Relaxed structures from a DFT study of randomly placed interstitial C atoms in CoSi (P213); 3.1 per 100 lattice sites

They can include metastable forms, forms that only their symmetry keeps from distorting, and reference structures, such as a clean host or a free molecule. Many lattices were held, and may come from another functional. Learned potentials proposed many of the starting structures, and made any amorphous part.

A periodic cell (6 C, 96 Co and 96 Si atoms), relaxed in PBEsol with the lattice free:
198
Lattice="-0.0094 -8.8448 -8.7821 0.0588 -8.9035 8.8411 -13.2903 0.0373 -0.0511" pbc="T T T"
Co -12.586 -8.161 -8.105
Co -8.171 -8.214 -8.141
Si -1.58 -8.181 -7.252
Si -5.942 -8.147 -7.294
Si -10.313 -8.153 -7.239
Co -11.704 -9.507 -5.976
Co -7.263 -9.492 -5.97
Co -2.861 -9.524 -5.962
Si -12.583 -11.729 -5.913
Si -12.566 -7.345 -5.917
Si -8.133 -7.317 -5.926
Si -3.751 -7.342 -5.917
Co -10.404 -11.688 -5.06
Co -1.551 -11.707 -5.054
Si -0.678 -9.576 -5.077
Si -9.511 -9.539 -5.106
Si -5.112 -9.545 -5.099
Co -10.376 -7.292 -5.072
Co -5.983 -7.279 -5.056
Si -9.544 -5.112 -5.092
Si -5.172 -5.104 -5.101
Co -5.979 -11.712 -5.037
Co -1.575 -7.367 -5.018
Si -0.551 -5.358 -4.944
Co -12.645 -12.607 -3.783
Co -8.193 -12.625 -3.757
Co -3.765 -12.622 -3.752
Co -12.609 -8.233 -3.775
Co -8.176 -8.195 -3.786
Co -3.764 -8.224 -3.763
Co -8.161 -3.783 -3.784
Si -11.754 -10.365 -3.726
Si -2.898 -10.379 -3.714
Si -7.291 -10.339 -3.748
Si -11.662 -6.082 -3.661
Si -2.892 -6.034 -3.661
Si -7.302 -5.943 -3.728
Co -12.376 -3.995 -3.629
Si -5.903 -12.593 -2.891
Si -1.534 -12.571 -2.901
Si -10.337 -12.49 -2.924
Co -9.461 -10.396 -2.887
Co -5.044 -10.421 -2.855
Si -10.333 -8.171 -2.92
Si -1.499 -8.219 -2.863
Si -5.905 -8.131 -2.913
Co -5.042 -5.972 -2.866
Si -10.219 -3.796 -2.87
Si -1.277 -3.784 -2.873
Si -5.934 -3.725 -2.913
Co -9.502 -14.804 -2.796
Co -5.084 -14.828 -2.826
Co -0.646 -10.43 -2.827
Co -9.431 -6.032 -2.841
Co -0.57 -6.128 -2.746
C -11.069 -15.473 -1.957
Co -11.609 -13.687 -1.587
Si -8.002 -11.718 -1.61
Co -11.669 -9.493 -1.56
Co -2.85 -9.513 -1.552
Co -7.2 -9.431 -1.621
Co -7.242 -5.067 -1.573
Co -2.812 -5.059 -1.582
Si -12.299 -3.051 -1.631
Si -3.724 -2.896 -1.578
Si -3.767 -16.163 -1.489
Co -7.279 -13.908 -1.534
Co -2.841 -13.923 -1.527
Si -3.712 -11.757 -1.511
Si -12.615 -11.654 -1.518
Si -12.542 -7.371 -1.499
Si -8.089 -7.308 -1.524
Si -3.716 -7.332 -1.511
Co -11.606 -5.176 -1.512
Si -8.096 -2.9 -1.536
Si -0.656 -13.875 -0.765
Si -9.489 -9.447 -0.792
Si -5.114 -13.977 -0.669
Si -5.078 -9.524 -0.72
Si -0.689 -9.544 -0.663
Si -9.461 -5.156 -0.673
Si -0.649 -5.19 -0.656
Si -5.086 -5.105 -0.713
Co -5.96 -2.858 -0.668
Co -1.531 -2.914 -0.726
Si -9.491 -0.719 -0.725
Si -5.138 -0.683 -0.711
Co -5.954 -16.151 -0.609
Co -1.596 -16.135 -0.596
Si -9.476 -13.976 -0.631
Co -5.932 -11.713 -0.637
Co -1.554 -11.706 -0.616
Co -10.364 -7.299 -0.632
Co -5.955 -7.258 -0.647
Co -1.564 -7.309 -0.628
Co -10.262 -2.908 -0.638
Co -10.179 -16.274 -0.526
Co -10.457 -11.691 -0.545
C -13.146 -2.029 -0.294
C -13.179 -15.423 -0.008
C -8.8 -11.085 0.021
Co -3.782 -12.635 0.644
Co -12.622 -8.186 0.637
Co -8.186 -8.153 0.648
Co -3.786 -8.183 0.629
Co -8.143 -3.789 0.642
Co -3.747 -3.764 0.6
Co -12.612 -3.729 0.628
Si -2.955 -1.527 0.642
Co -3.753 -17.085 0.67
Si -7.277 -14.853 0.726
Si -2.939 -14.802 0.707
Si -11.602 -14.689 0.702
Co -8.167 -12.687 0.749
Co -12.645 -12.575 0.687
Si -2.912 -10.354 0.686
Si -11.802 -10.329 0.699
Si -7.219 -10.231 0.66
Si -11.726 -5.953 0.686
Si -7.293 -5.933 0.691
Si -2.896 -5.936 0.672
Si -11.571 -1.477 0.716
Si -7.291 -1.526 0.667
Si -5.927 -12.596 1.523
Si -1.539 -12.574 1.511
Co -5.098 -10.383 1.518
Si -10.352 -8.149 1.519
Si -5.931 -8.107 1.525
Si -1.527 -8.129 1.497
Co -5.053 -5.964 1.541
Si -1.539 -3.764 1.517
Si -10.306 -3.747 1.509
Si -5.915 -3.733 1.495
Co -9.426 -1.583 1.547
Co -5.061 -1.575 1.54
Co -0.665 -1.579 1.477
Co -9.452 -14.854 1.58
Co -5.038 -14.879 1.59
Si -10.374 -12.618 1.626
Co -9.537 -10.45 1.62
Co -0.645 -10.397 1.563
Co -9.469 -5.998 1.566
Co -0.62 -5.985 1.56
Co -0.72 -14.894 1.66
Si -3.843 -11.726 2.813
Co -11.68 -9.479 2.842
Co -7.292 -9.503 2.841
Co -2.923 -9.419 2.784
Si -12.563 -7.292 2.841
Co -7.267 -5.075 2.842
Co -2.868 -5.064 2.832
Co -11.685 -5.049 2.808
Co -11.712 -13.956 2.889
Co -7.23 -13.954 2.864
Co -2.912 -13.949 2.855
Si -12.553 -11.738 2.925
Si -8.155 -7.334 2.914
Si -3.75 -7.292 2.878
Si -8.117 -2.919 2.875
Si -3.724 -2.909 2.873
Si -8.111 -11.772 2.955
Co -1.752 -11.438 3.597
Si -0.72 -9.411 3.634
Si -5.143 -9.525 3.701
Co -1.582 -7.241 3.716
Si -9.53 -5.117 3.705
Si -5.115 -5.112 3.702
Si -0.694 -5.104 3.693
Co -10.358 -11.758 3.814
Co -5.96 -11.724 3.781
Si -9.522 -9.559 3.752
Co -10.418 -7.283 3.772
Co -5.996 -7.279 3.761
C -1.961 -13.153 4.257
C -0.134 -11.514 4.668
Co -3.68 -12.675 4.978
Co -12.655 -8.217 4.966
Co -3.826 -8.154 5.036
Si -11.822 -5.927 5.035
Si -11.794 -10.406 5.053
Si -7.301 -10.387 5.103
Si -3.002 -10.276 5.073
Co -8.2 -8.216 5.08
Si -7.31 -5.947 5.09
Si -2.924 -5.926 5.075
Si -1.604 -8.098 5.849
Co -0.858 -10.275 5.895
Si -10.374 -8.267 5.903
Si -5.942 -8.163 5.919
Co -0.694 -5.98 5.915
Co -9.457 -10.47 5.977
Co -5.05 -10.46 5.961
Si -12.648 -7.505 7.152
Co -11.766 -9.666 7.27
Co -7.207 -9.548 7.254
Co -2.891 -9.48 7.262
Si -8.056 -7.373 7.299
Si -0.82 -9.456 8.064

A periodic cell (6 C, 96 Co and 96 Si atoms), relaxed in PBEsol with the lattice free:
198
Lattice="4.4293 -8.8386 4.4192 13.2486 4.4075 0.0156 0.003 4.4446 13.3051" pbc="T T T"
Co 5.126 0.571 0.588
Si 10.436 2.78 0.653
Co 3.829 -1.624 1.492
Si 7.383 0.68 1.518
Si 11.767 0.66 1.53
Si 2.789 0.8 1.537
Co 12.622 2.829 1.58
Co 8.239 2.893 1.559
C 4.416 -0.009 2.208
Co 6.033 -0.724 2.789
Co 1.514 -0.63 2.844
Co 10.393 3.726 2.827
Si 5.108 -2.969 2.893
Si 9.504 -2.97 2.861
Co 10.44 -0.689 2.909
Co 14.833 -0.641 2.857
Si 9.543 1.475 2.905
Si 13.962 1.519 2.909
Si 5.055 1.614 3.012
Co 11.666 -3.024 3.641
Si 8.124 -5.158 3.711
Si 3.732 -5.114 3.716
Si 8.15 -0.692 3.716
Si 12.604 -0.703 3.732
Co 7.251 1.57 3.728
Si 12.554 3.735 3.746
Co 7.259 -2.856 3.765
Co 16.141 -2.858 3.763
Co 2.873 -2.827 3.755
Si 3.59 -0.664 3.821
Co 2.759 1.629 3.829
Co 11.69 1.578 3.787
Si 8.041 3.776 3.787
Co 14.077 -3.922 4.834
C 12.999 -2.271 4.823
Co 9.402 -3.846 5.017
Si 10.173 -1.579 5.021
Co 5.066 -8.209 5.058
Si 10.349 -5.968 5.103
Si 5.911 -5.922 5.095
Co 5.042 -3.772 5.065
Si 1.497 -1.491 5.13
Si 5.907 -1.533 5.097
Si 14.767 -1.464 5.115
Co 5.023 0.641 5.083
Co 0.616 0.666 5.083
Co 9.479 0.653 5.089
Co 13.939 0.736 5.076
Si 10.354 2.944 5.109
Si 5.913 2.907 5.178
Si 11.634 -3.71 5.796
Si 7.305 0.663 5.821
Si 2.907 -3.687 5.943
Si 7.263 -3.728 5.929
Si 16.195 -3.742 5.934
Co 8.19 2.913 5.907
Co 3.761 -5.983 5.972
Co 8.163 -5.956 5.989
Co 8.128 -1.567 6.024
Co 3.77 -1.533 5.997
Si 2.839 0.722 5.952
Si 11.706 0.851 5.959
Co 3.704 2.91 5.977
Co 12.607 2.901 6.029
Si 11.733 5.134 5.976
Co 12.722 -1.089 6.311
C 13.326 -4.159 6.537
C 11.188 -2.046 6.545
Si 5.069 -7.3 7.338
Co 5.942 -5.051 7.273
Co 10.358 -5.094 7.268
Si 9.454 -3.004 7.322
Si 5.082 -2.896 7.339
Co 1.557 -0.615 7.294
Co 5.885 -0.617 7.27
Co 14.885 -0.609 7.344
Si 4.889 1.546 7.268
Si 9.553 1.596 7.317
Co 10.42 3.801 7.297
Co 5.92 3.854 7.3
Co 10.387 -0.54 7.417
Si 0.679 1.542 7.354
Si 13.95 1.523 7.362
Si 13.908 -2.719 7.58
Co 7.013 1.758 7.772
Si 8.166 3.772 8.103
Si 3.74 -5.1 8.167
Si 8.092 -5.096 8.169
Co 7.236 -2.887 8.217
Co 16.094 -2.868 8.22
Co 2.864 -2.827 8.223
Si 3.681 -0.672 8.181
Co 2.822 1.581 8.231
Si 3.692 3.751 8.187
Si 12.585 3.758 8.192
Co 11.703 5.986 8.248
Co 11.611 -2.732 8.336
Si 8.278 -0.878 8.275
Co 11.699 1.635 8.285
Si 12.551 -0.543 8.43
C 6.818 0.195 8.699
C 8.521 1.913 8.881
Co 5.06 -3.761 9.515
Co 9.461 -3.776 9.508
Co 5.122 0.672 9.489
Co 9.493 5.058 9.525
Co 13.914 5.076 9.531
Si 5.902 -5.906 9.563
Co 13.897 -3.751 9.573
Si 5.936 -1.58 9.624
Si 14.83 -1.473 9.632
Co 13.969 0.714 9.585
Si 1.519 2.92 9.573
Si 5.915 2.95 9.552
Si 14.794 2.934 9.58
Si 10.41 2.957 9.597
Si 10.375 -1.526 9.713
Co 9.63 0.63 9.727
Si 7.312 -3.73 10.407
Si 11.731 -3.699 10.431
Co 3.795 -1.528 10.428
Si 2.907 0.703 10.391
Si 16.184 0.721 10.417
Co 3.788 2.836 10.43
Si 7.334 5.103 10.399
Si 11.762 5.121 10.407
Co 8.23 -1.63 10.53
Co 17.032 -1.552 10.457
Co 12.657 -1.546 10.509
Si 7.436 0.619 10.476
Si 11.814 0.748 10.499
Co 8.2 2.842 10.483
Co 12.656 2.89 10.471
Co 12.63 7.27 10.451
Co 5.973 -5.044 11.735
Co 1.574 3.785 11.732
Co 6.015 3.776 11.724
Si 5.111 -2.891 11.797
Si 9.537 -2.892 11.838
Si 13.987 -2.88 11.807
Co 5.998 -0.654 11.75
Co 10.456 -0.649 11.801
Co 14.859 -0.622 11.766
Si 5.137 1.51 11.766
Si 13.995 1.551 11.809
Co 10.424 3.771 11.759
Co 14.845 3.794 11.753
Si 9.555 5.912 11.776
Si 13.969 5.939 11.792
Si 9.599 1.541 11.88
Si 3.737 3.729 12.547
Si 3.748 -0.677 12.6
Si 8.16 -0.712 12.648
Si 12.609 -0.693 12.639
Si 16.999 -0.688 12.625
Co 7.32 1.534 12.639
Si 8.172 3.738 12.644
Si 12.595 3.739 12.621
Co 11.739 5.949 12.642
Si 12.574 8.141 12.607
Co 7.265 -2.855 12.675
Co 11.724 -2.854 12.673
Co 2.871 1.58 12.658
Co 11.749 1.586 12.697
Co 16.14 1.579 12.669
Co 7.281 5.985 12.683
Co 5.086 -3.764 13.949
Co 5.087 0.638 13.933
Co 13.942 0.654 13.935
Si 6.014 2.838 13.921
Co 9.476 -3.765 13.966
Si 5.946 -1.519 14.003
Si 10.365 -1.534 14.001
Si 14.804 -1.523 13.985
Co 9.488 0.627 13.958
Si 1.526 2.918 13.983
Si 10.395 2.9 14.027
Si 14.8 2.926 13.988
Co 9.523 5.056 13.969
Co 13.919 5.071 13.961
Si 7.325 -3.724 14.823
Co 12.642 -1.607 14.837
Si 11.766 0.649 14.777
Si 2.915 0.682 14.805
Si 7.332 0.684 14.82
Si 16.193 0.69 14.812
Co 8.193 -1.571 14.873
Co 3.794 -1.547 14.863
Co 8.225 2.855 14.868
Co 12.633 2.862 14.87
Co 10.393 -0.674 16.13
Co 14.882 -0.689 16.108
Si 14.033 1.529 16.103
Si 5.128 -2.892 16.201
Si 9.546 -2.9 16.178
Co 5.991 -0.645 16.156
Si 12.589 -0.757 16.931
Co 7.287 -2.866 17.095

A periodic cell (6 C, 96 Co and 96 Si atoms), relaxed in PBEsol with the lattice free:
198
Lattice="-0.0327 -8.8369 -8.8607 -0.0186 -8.813 8.8371 -13.3045 -4.4509 -0.0165" pbc="T T T"
Co -12.646 -12.571 -8.166
Si -2.94 -10.377 -8.099
Si -10.425 -12.543 -7.329
Co -5.101 -10.424 -7.27
Co -0.692 -10.395 -7.255
Si -1.55 -8.13 -7.299
Co -11.785 -13.893 -6.007
Co -7.347 -13.94 -6.022
Co -7.322 -9.513 -5.999
Co -2.889 -9.49 -5.99
Si -3.765 -7.359 -5.96
Si -12.638 -11.745 -5.946
Si -8.208 -11.745 -5.946
Si -3.76 -11.748 -5.944
Si -5.134 -13.919 -5.157
Co -10.558 -16.087 -5.113
Si -9.666 -13.911 -5.119
Co -10.473 -11.688 -5.085
Co -6.036 -11.709 -5.09
Co -1.613 -11.68 -5.076
Si -5.151 -9.554 -5.126
Si -9.603 -9.535 -5.138
Si -0.735 -9.512 -5.109
Co -6.028 -7.319 -5.087
Co -1.596 -7.286 -5.069
Si -7.552 -14.804 -3.893
Co -12.729 -17.035 -3.81
Si -11.866 -14.771 -3.763
Si -2.895 -14.766 -3.764
Co -12.696 -12.614 -3.798
Co -8.246 -12.634 -3.795
Co -3.809 -12.618 -3.8
Si -11.816 -10.371 -3.756
Si -7.373 -10.364 -3.759
Co -8.248 -8.212 -3.809
Co -3.808 -8.219 -3.799
Si -2.961 -6 -3.756
Si -2.94 -10.357 -3.739
Co -12.674 -8.164 -3.727
Si -1.649 -3.848 -3.079
Si -10.546 -16.978 -2.927
Co -9.636 -14.829 -2.902
Co -5.019 -14.784 -2.864
Co -0.683 -14.787 -2.857
Si -10.441 -12.559 -2.935
Si -5.977 -12.54 -2.94
Si -1.562 -12.545 -2.92
Co -9.548 -10.409 -2.9
Co -5.109 -10.412 -2.877
Co -0.693 -10.388 -2.873
Si -10.397 -8.155 -2.929
Si -5.951 -8.189 -2.938
Si -1.548 -8.143 -2.913
Co -5.103 -6.04 -2.874
Co -0.683 -5.958 -2.883
C -6.69 -15.519 -2.388
Co -11.791 -18.318 -1.572
Si -8.32 -16.261 -1.582
Co -11.789 -13.901 -1.607
Co -7.282 -13.911 -1.573
Co -2.871 -13.892 -1.586
Si -12.647 -11.745 -1.552
Si -8.198 -11.726 -1.604
Si -3.756 -11.732 -1.554
Co -11.75 -9.499 -1.603
Co -7.328 -9.49 -1.593
Co -2.887 -9.487 -1.587
Si -8.083 -7.333 -1.641
Co -2.888 -5.105 -1.581
Co -7.257 -5.04 -1.623
Co -7.345 -18.359 -1.519
Si -12.666 -16.157 -1.549
Si -3.684 -16.149 -1.542
Si -12.563 -7.347 -1.458
Si -3.748 -7.345 -1.541
Si -3.798 -3.009 -1.486
Si -9.619 -13.951 -0.789
Si -9.508 -5.006 -0.789
Si -9.626 -18.367 -0.7
Si -5.154 -18.417 -0.674
Co -10.497 -16.103 -0.682
Co -5.965 -16.136 -0.711
Si -5.1 -13.911 -0.695
Si -0.723 -13.921 -0.706
Co -10.475 -11.712 -0.671
Co -6.029 -11.694 -0.689
Co -1.606 -11.676 -0.68
Si -9.584 -9.598 -0.733
Si -5.142 -9.543 -0.723
Si -0.732 -9.511 -0.725
Co -5.984 -7.299 -0.677
Co -1.591 -7.262 -0.676
Si -5.111 -5.142 -0.715
Si -0.725 -5.095 -0.714
Co -10.463 -20.495 -0.649
Co -1.591 -16.079 -0.631
Co -10.447 -7.371 -0.606
Co -6.001 -2.895 -0.616
Co -1.573 -2.81 -0.621
C -8.855 -6.612 0
Co -8.199 -12.663 0.505
Co -12.692 -17.021 0.597
Co -8.247 -17.026 0.596
Co -3.83 -17.037 0.606
Si -7.314 -14.85 0.626
Si -11.827 -14.769 0.631
Co -12.699 -12.623 0.605
Co -3.812 -12.609 0.599
Si -11.841 -10.353 0.641
Si -7.366 -10.399 0.639
Co -12.711 -8.211 0.635
Co -3.783 -8.208 0.62
Si -11.821 -19.166 0.68
Si -7.381 -19.187 0.698
Si -2.949 -14.78 0.662
Si -2.936 -10.361 0.673
Co -8.281 -8.248 0.667
Si -11.817 -5.935 0.712
Si -2.909 -5.943 0.682
Si -7.23 -5.828 0.665
Co -3.784 -3.793 0.662
Co -8.211 -3.741 0.683
Si -1.562 -12.598 1.423
Si -5.95 -8.153 1.441
Co -9.562 -19.209 1.55
Si -10.438 -17.003 1.481
Si -5.983 -17.006 1.508
Co -9.519 -14.86 1.456
Co -5.112 -14.85 1.512
Co -0.683 -14.808 1.532
Si -5.961 -12.575 1.467
Si -10.515 -12.467 1.485
Co -9.55 -10.383 1.532
Co -5.114 -10.389 1.536
Co -0.688 -10.398 1.496
Si -1.556 -8.145 1.468
Co -5.056 -5.979 1.535
Si -5.935 -3.719 1.545
Si -1.536 -3.734 1.547
Si -10.494 -8.199 1.557
Co -9.617 -5.972 1.592
Co -0.68 -5.986 1.555
C -8.864 -13.241 2.15
Co -11.801 -18.291 2.844
Si -12.626 -16.134 2.848
Co -7.273 -13.997 2.797
Co -11.765 -13.885 2.789
Co -2.935 -13.949 2.788
Si -3.851 -11.818 2.807
Co -11.824 -9.501 2.833
Co -7.389 -9.455 2.791
Si -8.209 -16.208 2.866
Si -12.649 -11.732 2.885
Co -2.861 -9.515 2.855
Si -12.654 -7.329 2.901
Si -8.255 -7.29 2.874
Si -3.698 -7.334 2.873
Co -2.855 -5.076 2.854
Si -8.249 -11.647 2.997
Co -1.736 -11.873 3.58
Si -0.678 -9.444 3.608
Co -5.914 -7.216 3.59
Co -10.458 -16.077 3.732
Si -5.155 -14.009 3.68
Si -0.731 -13.984 3.67
Co -6.079 -11.713 3.718
Si -5.111 -9.585 3.683
Si -9.71 -9.532 3.697
Si -0.719 -5.099 3.734
Si -9.656 -13.911 3.765
Co -10.528 -11.639 3.8
Co -1.561 -7.29 3.773
C -6.715 -8.702 4.416
C -0.385 -11.016 4.555
Co -3.907 -12.7 4.978
Si -3.063 -10.489 4.972
Co -8.468 -8.221 4.963
Si -7.369 -14.772 5.064
Si -11.734 -14.69 5.088
Co -12.638 -12.56 5.07
Co -8.243 -12.598 5.085
Si -11.822 -10.332 5.124
Co -3.688 -8.248 5.068
Si -7.353 -10.387 5.208
Co -9.525 -14.806 5.924
Si -5.995 -12.601 5.897
Si -10.412 -12.503 5.939
Co -5.082 -10.504 6.025
Co -9.528 -10.387 6.003
Si -5.749 -8.295 5.96
Si -1.483 -8.077 5.972
Co -0.378 -10.133 6.239
C -2.007 -10.948 6.469
Co -11.651 -13.848 7.346
Si -12.603 -11.727 7.342
Si -8.179 -11.711 7.351
Co -2.819 -9.502 7.352
Si -0.667 -9.413 8.334
